Relaxed structures from a DFT study of these cases:
- the etch reaction ZnO(s) + 2 Hacnac(g) → Zn(acnac)2(g) + H2O(g) (acnac = 4-iminopent-2-en-2-olate) of bulk ZnO (P63mc)
- the reaction Zn* + 2 Hacnac(g) → Zn vacancy holding 2 H + Zn(acnac)2(g) (acnac = 4-iminopent-2-en-2-olate) at a top Zn atom (originally bonded to 3 O) on bare wurtzite ZnO(10-10)
- the reaction Zn(acnac)2* + 2 H* (on O) → Zn vacancy holding 2 H + Zn(acnac)2(g) (acnac = 4-iminopent-2-en-2-olate) at a top Zn atom (originally bonded to 3 O) on bare wurtzite ZnO(10-10)
- a top Zn atom (originally bonded to 3 O) carrying 1 acnac (the surface has 1 H on its O atoms; acnac = 4-iminopent-2-en-2-olate) on bare wurtzite ZnO(10-10)
- the reaction Zn(acnac)* + Hacnac(g) → Zn(acnac)2* + H* (on O) (acnac = 4-iminopent-2-en-2-olate) at a top Zn atom (originally bonded to 3 O) on bare wurtzite ZnO(10-10)
- a top Zn atom (originally bonded to 3 O) carrying 2 acnac (the surface has 2 H on its O atoms; acnac = 4-iminopent-2-en-2-olate) on bare wurtzite ZnO(10-10)

They can include metastable forms and reference structures, such as a clean host or a free molecule. Learned potentials proposed many of the starting structures, and made any amorphous part.

A slab (C10H18N2O66Zn64), relaxed in r2SCAN+rVV10 with the first 64 atoms held:
160
Lattice="12.232 0 0 -5.4269 10.9622 0 0 0 30" pbc="T T F"
O 2.527 0.332 6
O 8.643 0.332 6
O 4.228 3.072 6
O 10.344 3.072 6
O -0.187 5.813 6
O 5.929 5.813 6
O 1.514 8.554 6
O 7.63 8.554 6
Zn 0.992 1.289 6.344
Zn 7.108 1.289 6.344
Zn 2.693 4.03 6.344
Zn 8.809 4.03 6.344
Zn -1.722 6.77 6.344
Zn 4.394 6.77 6.344
Zn -0.02 9.511 6.344
Zn 6.096 9.511 6.344
Zn 3.892 1.382 6.815
Zn 10.008 1.382 6.815
Zn -0.522 4.123 6.815
Zn 5.593 4.123 6.815
Zn 1.179 6.863 6.815
Zn 7.295 6.863 6.815
Zn -3.236 9.604 6.815
Zn 2.88 9.604 6.815
O 5.562 0.35 6.964
O 11.678 0.35 6.964
O 1.147 3.091 6.964
O 7.263 3.091 6.964
O 2.848 5.832 6.964
O 8.964 5.832 6.964
O -1.566 8.572 6.964
O 4.55 8.572 6.964
O 3.349 1.715 8.765
O 9.465 1.715 8.765
O -1.066 4.455 8.765
O 5.05 4.455 8.765
O 0.635 7.196 8.765
O 6.751 7.196 8.765
O -3.779 9.936 8.765
O 2.336 9.936 8.765
Zn 6.102 0.01 8.878
Zn 12.218 0.01 8.878
Zn 1.687 2.75 8.878
Zn 7.803 2.75 8.878
Zn 3.389 5.491 8.878
Zn 9.505 5.491 8.878
Zn -1.026 8.231 8.878
Zn 5.09 8.231 8.878
Zn 3.021 0.02 9.675
Zn 9.136 0.02 9.675
Zn 4.722 2.76 9.675
Zn 10.838 2.76 9.675
Zn 0.307 5.501 9.675
Zn 6.423 5.501 9.675
Zn 2.008 8.242 9.675
Zn 8.124 8.242 9.675
O 0.285 1.722 9.758
O 6.401 1.722 9.758
O 1.986 4.463 9.758
O 8.102 4.463 9.758
O -2.428 7.203 9.758
O 3.688 7.203 9.758
O -0.727 9.944 9.758
O 5.389 9.944 9.758
O 7.602 8.562 11.547
O 2.494 0.346 11.559
O 8.61 0.351 11.565
Zn 6.936 1.406 11.628
O 4.189 3.082 11.575
O 10.34 3.104 11.575
Zn 2.513 4.116 11.626
Zn 8.64 4.118 11.616
O -0.209 5.828 11.564
O 5.906 5.796 11.57
Zn -1.9 6.86 11.618
Zn 4.264 6.864 11.624
O 1.484 8.557 11.563
Zn -0.191 9.61 11.609
Zn 5.95 9.619 11.631
Zn 0.822 1.38 11.658
Zn 10.044 1.37 12.412
Zn 2.887 9.582 12.428
O 5.543 0.353 12.497
Zn 3.856 1.38 12.504
O 7.256 3.102 12.539
Zn 5.567 4.105 12.503
Zn -0.512 4.153 12.501
O 2.861 5.832 12.545
O 8.968 5.804 12.522
Zn 1.176 6.855 12.473
Zn 7.306 6.881 12.495
O -1.576 8.572 12.479
O 4.553 8.568 12.544
Zn -3.279 9.603 12.531
O 11.685 0.33 12.589
O 1.144 3.094 12.582
O 9.487 1.747 14.32
O 6.714 7.103 14.324
Zn -1.094 8.225 14.342
O 2.35 9.937 14.338
Zn 6.116 0.063 14.356
O 3.383 1.705 14.415
Zn 7.814 2.776 14.441
O -1.076 4.52 14.429
Zn 3.343 5.379 14.387
Zn 9.418 5.485 14.431
O 0.603 7.183 14.351
Zn 5.278 8.31 14.395
O -3.721 9.903 14.375
Zn 1.709 2.759 14.503
O 5.022 4.379 14.462
Zn -5.355 10.878 14.566
Zn -1.191 2.672 14.921
Zn 3.892 10.911 14.907
Zn 6.608 5.372 14.955
H -3.353 7.795 15.002
O 6.494 1.683 15.243
O 3.665 7.229 15.24
O -2.552 7.261 15.151
Zn 1.952 8.279 15.168
O -0.626 9.887 15.239
Zn -2.343 10.88 15.162
O 0.317 1.696 15.317
Zn 4.854 2.609 15.298
Zn 0.384 5.482 15.279
O 8.142 4.414 15.398
O 1.983 4.477 15.37
O 5.379 9.934 15.368
H 3.923 7.114 16.16
H 1.385 1.915 17.117
O 1.328 8.249 17.143
H -2.54 5.277 17.174
H 2.663 5.526 17.209
Zn -0.414 9.749 17.17
O 3.312 0.205 17.256
H 7.237 3.099 17.365
C 3.424 1.447 17.574
C -0.028 6.347 17.59
C 1.191 7.031 17.55
C 4.655 2.114 17.677
C -1.327 6.962 17.736
C 2.154 2.186 17.848
N -1.513 8.246 17.768
N 6.134 0.2 17.906
C 5.937 1.488 17.898
H 2.295 3.265 17.851
H -2.493 8.482 17.88
H 4.603 3.153 17.991
H 0.025 5.325 17.959
C -2.47 6.022 17.97
C 2.431 6.286 17.968
H 8.813 6.555 18.004
H 3.259 6.983 18.096
H 1.672 10.929 18.111
C 7.068 2.423 18.209
H 7.993 1.877 18.398
H 1.8 1.864 18.834
H -2.321 5.488 18.913
H 2.263 5.762 18.91
H 6.829 3.028 19.087

A slab (C10H18N2O66Zn64), relaxed in r2SCAN+rVV10 with the first 64 atoms held:
160
Lattice="12.232 0 0 -5.4269 10.9622 0 0 0 30" pbc="T T F"
O 2.527 0.332 6
O 8.643 0.332 6
O 4.228 3.072 6
O 10.344 3.072 6
O -0.187 5.813 6
O 5.929 5.813 6
O 1.514 8.554 6
O 7.63 8.554 6
Zn 0.992 1.289 6.344
Zn 7.108 1.289 6.344
Zn 2.693 4.03 6.344
Zn 8.809 4.03 6.344
Zn -1.722 6.77 6.344
Zn 4.394 6.77 6.344
Zn -0.02 9.511 6.344
Zn 6.096 9.511 6.344
Zn 3.892 1.382 6.815
Zn 10.008 1.382 6.815
Zn -0.522 4.123 6.815
Zn 5.593 4.123 6.815
Zn 1.179 6.863 6.815
Zn 7.295 6.863 6.815
Zn -3.236 9.604 6.815
Zn 2.88 9.604 6.815
O 5.562 0.35 6.964
O 11.678 0.35 6.964
O 1.147 3.091 6.964
O 7.263 3.091 6.964
O 2.848 5.832 6.964
O 8.964 5.832 6.964
O -1.566 8.572 6.964
O 4.55 8.572 6.964
O 3.349 1.715 8.765
O 9.465 1.715 8.765
O -1.066 4.455 8.765
O 5.05 4.455 8.765
O 0.635 7.196 8.765
O 6.751 7.196 8.765
O -3.779 9.936 8.765
O 2.336 9.936 8.765
Zn 6.102 0.01 8.878
Zn 12.218 0.01 8.878
Zn 1.687 2.75 8.878
Zn 7.803 2.75 8.878
Zn 3.389 5.491 8.878
Zn 9.505 5.491 8.878
Zn -1.026 8.231 8.878
Zn 5.09 8.231 8.878
Zn 3.021 0.02 9.675
Zn 9.136 0.02 9.675
Zn 4.722 2.76 9.675
Zn 10.838 2.76 9.675
Zn 0.307 5.501 9.675
Zn 6.423 5.501 9.675
Zn 2.008 8.242 9.675
Zn 8.124 8.242 9.675
O 0.285 1.722 9.758
O 6.401 1.722 9.758
O 1.986 4.463 9.758
O 8.102 4.463 9.758
O -2.428 7.203 9.758
O 3.688 7.203 9.758
O -0.727 9.944 9.758
O 5.389 9.944 9.758
O 2.473 0.333 11.55
O 8.601 0.348 11.557
Zn 0.814 1.379 11.639
Zn 6.939 1.409 11.625
O 4.192 3.092 11.571
O 10.303 3.06 11.576
Zn 2.51 4.131 11.649
Zn 8.632 4.134 11.631
O -0.205 5.825 11.572
O 5.926 5.851 11.56
Zn -1.895 6.868 11.627
Zn 4.233 6.855 11.631
O 1.483 8.563 11.55
O 7.629 8.584 11.551
Zn -0.186 9.608 11.61
Zn 5.959 9.603 11.622
Zn -0.535 4.112 12.43
Zn 5.592 4.152 12.438
Zn 2.892 9.584 12.439
O 5.533 0.363 12.49
Zn 9.991 1.343 12.476
Zn 3.839 1.367 12.451
O 8.974 5.819 12.543
Zn 1.189 6.88 12.474
Zn 7.32 6.919 12.526
O -1.555 8.571 12.512
O 4.561 8.576 12.521
O 11.668 0.332 12.584
O 1.135 3.076 12.588
O 7.257 3.095 12.557
O 2.848 5.826 12.574
Zn -3.25 9.597 12.557
Zn 6.117 0.033 14.334
O 2.319 9.89 14.291
O 3.388 1.698 14.374
O 9.474 1.673 14.4
O -1.088 4.457 14.366
O 5.074 4.475 14.37
O 0.59 7.195 14.374
O 6.757 7.223 14.357
Zn 5.072 8.107 14.38
Zn -1.083 8.265 14.396
O -3.682 9.956 14.396
Zn -5.298 10.949 14.43
Zn 1.706 2.712 14.514
Zn 7.826 2.784 14.477
Zn 3.399 5.516 14.517
Zn 9.456 5.502 14.467
Zn 4.948 2.657 14.895
Zn 0.508 5.368 14.893
Zn -1.207 2.639 14.952
Zn 6.644 5.471 14.959
H -3.318 7.758 15.067
Zn 9.015 0.017 15.246
O -2.498 7.259 15.232
Zn 2.075 8.197 15.221
O 6.476 1.672 15.276
O 3.683 7.222 15.337
O -0.627 9.928 15.297
O 5.344 9.964 15.302
Zn -2.328 10.929 15.28
O 0.31 1.671 15.377
O 2.028 4.426 15.359
O 8.138 4.439 15.361
H 5.626 9.701 16.185
H -4.102 8.695 16.921
H 3.122 3.029 16.992
O 2.74 10.561 17.024
H 0.59 7.407 17.137
Zn 0.117 9.84 17.115
N 1.217 8.206 17.226
H 1.932 0.911 17.432
C 2.875 0.373 17.463
H 10.587 0.343 17.715
C 4.047 1.184 17.664
C 3.831 2.669 17.747
H 4.774 3.215 17.656
H 2.463 5.856 17.744
N 5.249 0.687 17.758
H 5.983 1.385 17.76
C -3.984 9.297 17.828
C -2.625 9.944 17.785
H -4.786 10.033 17.878
O -1.628 9.206 17.997
C 3.42 10.077 17.99
C 2.19 7.914 18.113
C 3.168 8.815 18.539
C 4.541 10.92 18.532
C 2.241 6.503 18.604
H 3.39 2.916 18.718
H -4.034 8.618 18.68
H 9.534 0.835 19.02
H 1.271 6.197 19.003
H 5.167 10.39 19.248
H 3.848 8.464 19.303
H 3.007 6.355 19.362

A molecule (C10H16N2O2Zn), relaxed in r2SCAN+rVV10:
31
C10H16N2O2Zn
Zn 0.163 -0.019 0.169
O -1.489 -1.064 0.094
C -2.414 -0.975 0.967
C -3.627 -1.823 0.694
C -2.388 -0.18 2.115
C -1.353 0.685 2.521
C -1.588 1.483 3.776
N -0.225 0.849 1.862
H -3.319 -2.865 0.59
H -4.382 -1.743 1.474
H -4.061 -1.524 -0.262
H -3.258 -0.221 2.757
H -2.041 0.867 4.553
H -0.66 1.909 4.159
H -2.28 2.301 3.566
H 0.39 1.52 2.305
O 0.283 1.208 -1.351
C 1.182 1.122 -2.25
C 1.062 2.126 -3.365
C 2.231 0.2 -2.28
C 2.489 -0.817 -1.34
C 3.653 -1.728 -1.625
N 1.764 -1.028 -0.262
H 1.057 3.132 -2.941
H 1.864 2.044 -4.096
H 0.101 1.988 -3.864
H 2.913 0.264 -3.117
H 4.499 -1.172 -2.027
H 3.972 -2.261 -0.729
H 3.362 -2.468 -2.376
H 2.1 -1.811 0.285
